Relaxed surfaces of SbSrCa2I3 (P4/mmm)

Miller indices refer to the conventional cell with roughly a = 6.5 Å, c = 6.7 Å. A slab's termination, or an adsorbate's site, needn't be the most stable one. Unless it was free, the lattice is the bulk crystal's, which may come from another functional.

A (001) slab (4 Ca, 6 I, 2 Sb and 2 Sr atoms), relaxed in r2SCAN with the first 7 atoms held:
14
Lattice="6.4566 0 0 0 6.4566 0 0 0 25.2146" pbc="T T F"
Sr 0 0 10.972
I 3.228 0 10.972
I 0 3.228 10.972
Sb 0 0 14.243
Ca 3.228 0 14.243
Ca 0 3.228 14.243
I 3.228 3.228 14.243
I 3.228 3.228 7.321
Sb 0 0 7.661
Ca 3.228 0 7.782
Ca 0 3.228 7.782
Sr 0 0 17.387
I 3.228 0 17.513
I 0 3.228 17.513

A (100) slab (8 Ca, 12 I, 4 Sb and 4 Sr atoms), relaxed in r2SCAN:
28
Lattice="6.5431 0 0 0 12.9133 0 0 0 28.3133" pbc="T T F"
I 3.272 0.099 7.395
I 0 9.608 7.664
Ca 0 12.538 7.933
I 3.272 3.294 10.54
Sr 3.272 0.047 10.738
Ca 0 9.552 10.775
I 3.272 9.714 10.819
Sb 0 0.101 10.896
Sr 3.272 6.492 10.997
Sb 0 6.419 11.059
Ca 0 3.341 11.157
I 3.272 0.071 14.036
I 0 9.716 14.033
Ca 0 0.027 14.125
Ca 0 6.484 14.188
I 0 3.259 14.28
I 3.272 6.528 14.278
Ca 0 9.798 17.156
Sr 3.272 0.035 17.316
Sb 0 12.875 17.254
Sb 0 6.558 17.417
Ca 0 3.095 17.538
I 3.272 3.257 17.495
Sr 3.272 6.504 17.576
I 3.272 9.751 17.773
Ca 0 6.082 20.38
I 0 3.151 20.649
I 3.272 6.555 20.919

A (001) slab (8 Ca, 12 I, 4 Sb and 4 Sr atoms), relaxed in r2SCAN:
28
Lattice="6.4566 0 0 0 12.9133 0 0 0 28.4861" pbc="T T F"
I 3.228 0.381 7.534
I 0 9.511 7.633
Sr 0 12.605 7.766
Ca 0 9.525 10.742
Ca 3.228 0.045 10.821
Sb 0 0.078 10.886
I 3.228 3.273 10.922
I 3.228 9.703 10.892
Sb 0 6.387 10.996
Ca 0 3.309 11.245
Ca 3.228 6.479 11.173
I 3.228 0.046 14.093
I 0 9.684 14.08
Sr 0 12.91 14.208
Sr 0 6.454 14.278
I 0 3.227 14.406
I 3.228 6.503 14.393
Ca 0 9.765 17.241
Ca 3.228 0.023 17.313
Sb 0 12.844 17.49
I 3.228 3.247 17.594
Sb 0 6.535 17.6
I 3.228 9.73 17.564
Ca 0 3.069 17.744
Ca 3.228 6.501 17.665
Sr 0 6.149 20.72
I 0 3.054 20.853
I 3.228 6.837 20.952

A (210) slab (8 Ca, 12 I, 4 Sb and 4 Sr atoms), relaxed in r2SCAN with the first 14 atoms held:
28
Lattice="6.5431 0 0 0 14.4375 0 0 0 28.3938" pbc="T T F"
Ca 0 0 12.031
I 3.272 0 12.031
I 0 7.219 12.031
Ca 0 4.331 13.475
I 3.272 4.331 13.475
Sb 0 11.55 13.475
Sr 3.272 11.55 13.475
I 0 1.444 14.919
Ca 0 8.663 14.919
I 3.272 8.663 14.919
Sb 0 5.775 16.363
Sr 3.272 5.775 16.363
Ca 0 12.994 16.363
I 3.272 12.994 16.363
I 3.272 1.544 7.471
Ca 0 1.265 8.201
I 0 12.825 9.148
Sr 3.272 2.909 10.53
I 3.272 10.008 10.482
Sb 0 2.839 10.663
Ca 0 10.104 10.868
Ca 0 3 17.67
I 0 10.155 17.851
I 3.272 3.292 18.526
Sb 0 0.2 19.122
Sr 3.272 0.101 19.231
Ca 0 11.941 20.27
I 3.272 11.743 21.044

A (110) slab (6 Ca, 9 I, 3 Sb and 3 Sr atoms), relaxed in r2SCAN:
21
Lattice="6.5431 0 0 0 9.1311 0 0 0 29.0966" pbc="T T F"
I 3.272 2.394 7.355
Ca 0 2.362 8.182
Sr 3.272 4.541 9.919
I 0 9.08 9.962
Sb 0 4.556 10.096
I 3.272 6.895 12.148
I 3.272 2.282 12.248
Ca 0 2.213 12.288
Ca 0 6.827 12.274
I 0 4.54 14.548
Sb 0 9.077 14.548
Sr 3.272 9.105 14.548
Ca 0 2.213 16.808
I 3.272 2.282 16.848
Ca 0 6.827 16.822
I 3.272 6.895 16.949
Sb 0 4.556 19
I 0 9.08 19.135
Sr 3.272 4.541 19.178
Ca 0 2.362 20.915
I 3.272 2.394 21.741
